Relaxed point defects in BaDyCuTe3 (Cmcm)

Each is one defect in a periodic cell, named by the atoms that it adds and removes. Nearby atoms may have rearranged, and its site needn't be the most stable one. Unless it was free, the lattice is the bulk crystal's, which may come from another functional.

One interstitial H atom (Ba8Cu8Dy8HTe24, charge +1), loosely relaxed in r2SCAN+rVV10:
49
Lattice="-6.6023 -7.3944 0 4.4015 0 11.3279 -11.0038 7.3944 0" pbc="T T T"
Te -11.011 -2.016 0.645
Te -8.814 5.357 0.635
Te -6.593 -1.961 0.701
Te -2.209 -2.021 0.654
H -6.537 -1.065 2.238
Ba -6.615 3.681 2.744
Te -6.609 -6.392 2.812
Ba -4.378 -3.754 2.827
Ba -8.809 -3.7 2.845
Cu -11.013 -0.552 2.836
Cu -15.409 -0.521 2.792
Cu -2.192 -0.537 2.832
Te -13.198 0.989 2.816
Te -8.844 1.002 2.813
Te -4.35 1.026 2.814
Ba -11.009 3.68 2.776
Cu -6.583 0.094 3.701
Te -8.815 5.317 4.938
Te -11.059 -2.105 4.967
Te -6.588 -2.092 5.05
Te -2.174 -2.093 4.963
Dy -13.239 -0.049 5.638
Dy 0.012 -0.038 5.633
Dy -8.897 -0.088 5.685
Dy -4.287 -0.048 5.692
Te -6.594 1.921 6.235
Te -4.422 -5.396 6.307
Te -11.012 1.984 6.275
Te -2.164 2.023 6.322
Ba -2.186 -3.747 8.331
Cu -6.566 0.466 8.437
Ba -8.81 3.687 8.384
Ba -4.412 3.694 8.424
Ba -6.61 -3.676 8.489
Te -4.358 -1.055 8.51
Te -8.82 -1.021 8.503
Te -0.014 -1.028 8.491
Cu -11.023 0.514 8.476
Cu -2.202 0.521 8.489
Cu 2.177 0.506 8.495
Te -6.616 6.375 8.478
Te -4.338 -5.295 10.614
Te -2.201 2.028 10.641
Te -11.018 2.07 10.611
Te -6.646 2.052 10.563
Dy 0.118 0.091 11.248
Dy -13.186 -0.002 11.307
Dy -8.843 0.013 11.316
Dy -4.508 0.085 11.256

One interstitial H atom (Ba8Cu8Dy8HTe24, charge -1), loosely relaxed in r2SCAN+rVV10:
49
Lattice="-6.6023 -7.3944 0 4.4015 0 11.3279 -11.0038 7.3944 0" pbc="T T T"
Dy -13.122 -0.002 0.007
Dy -0.06 0.004 0.013
Dy -4.727 0.045 0.072
Dy -8.483 0.053 0.092
Te -6.607 -2.37 0.611
Te -10.92 -1.985 0.689
Te -2.283 -1.983 0.68
Te -8.792 5.392 0.66
H -6.603 0.308 0.979
Cu -6.608 -0.469 2.596
Ba -8.802 -3.725 2.821
Ba -4.388 -3.7 2.838
Cu -15.389 -0.518 2.832
Cu -11.06 -0.487 2.843
Te -13.217 1.033 2.834
Ba -11.021 3.731 2.76
Ba -6.584 3.666 2.766
Te -6.577 -6.396 2.852
Cu -2.133 -0.519 2.873
Te -4.335 1.002 2.886
Te -8.884 1.056 2.887
Te -6.616 -1.987 4.91
Te -2.203 -2.058 5.016
Te -11.019 -2.044 4.973
Te -8.797 5.335 4.976
Dy -13.202 -0.01 5.658
Dy -8.823 0.003 5.688
Dy -4.401 -0.016 5.709
Dy 0.007 -0.038 5.689
Te -4.395 -5.372 6.316
Te -6.61 2.033 6.32
Te -2.184 2.026 6.304
Te -11.004 2.041 6.351
Ba -6.556 -3.648 8.414
Ba -4.431 3.747 8.399
Ba -2.214 -3.731 8.524
Te -8.794 -1.008 8.498
Te -4.384 -0.986 8.544
Te -0.025 -1.018 8.533
Cu -11.011 0.503 8.485
Cu -6.611 0.523 8.469
Cu -2.201 0.528 8.49
Cu 2.173 0.505 8.47
Te -6.629 6.391 8.498
Ba -8.802 3.689 8.553
Te -2.203 2.295 10.451
Te -4.495 -5.427 10.646
Te -6.523 2.011 10.644
Te -10.981 1.982 10.658

One interstitial H atom (Ba8Cu8Dy8HTe24, atomic moments summing to 0.7 μB), loosely relaxed in r2SCAN+rVV10:
49
Lattice="-6.6023 -7.3944 0 4.4015 0 11.3279 -11.0038 7.3944 0" pbc="T T T"
Dy -13.158 0 0.004
Dy -0.032 -0.003 0.008
Dy -8.632 0.019 0.065
Dy -4.586 0.018 0.051
Te -6.606 -2.295 0.602
Te -10.953 -2.01 0.674
Te -2.262 -1.999 0.668
Te -8.794 5.377 0.664
H -6.598 0.331 1.119
Cu -6.61 -0.41 2.547
Te -6.589 -6.395 2.842
Ba -8.807 -3.727 2.819
Ba -4.369 -3.735 2.835
Cu -15.389 -0.518 2.832
Cu -11.035 -0.525 2.839
Te -13.195 1.009 2.835
Ba -11.023 3.735 2.782
Ba -6.598 3.687 2.807
Cu -2.149 -0.524 2.851
Te -4.339 1.02 2.878
Te -8.883 1.054 2.875
Te -6.609 -1.929 4.811
Te -11.013 -2.05 4.989
Te -2.207 -2.046 5.005
Te -8.805 5.34 4.983
Dy -13.21 -0.013 5.661
Dy -8.84 0.017 5.699
Dy -4.378 0.01 5.711
Dy 0.011 -0.027 5.676
Te -4.403 -5.361 6.319
Te -11.007 2.04 6.341
Te -6.607 2.03 6.327
Te -2.175 2.047 6.32
Ba -4.435 3.737 8.435
Ba -6.565 -3.673 8.452
Ba -2.207 -3.719 8.478
Te -8.788 -1.03 8.498
Te -4.398 -0.998 8.525
Te -0.018 -1.008 8.522
Cu -10.995 0.499 8.477
Cu -6.617 0.519 8.478
Cu -2.213 0.521 8.484
Cu 2.179 0.513 8.477
Ba -8.801 3.701 8.529
Te -6.62 6.397 8.498
Te -2.205 2.177 10.53
Te -10.993 2 10.645
Te -4.458 -5.405 10.655
Te -6.544 2.009 10.654
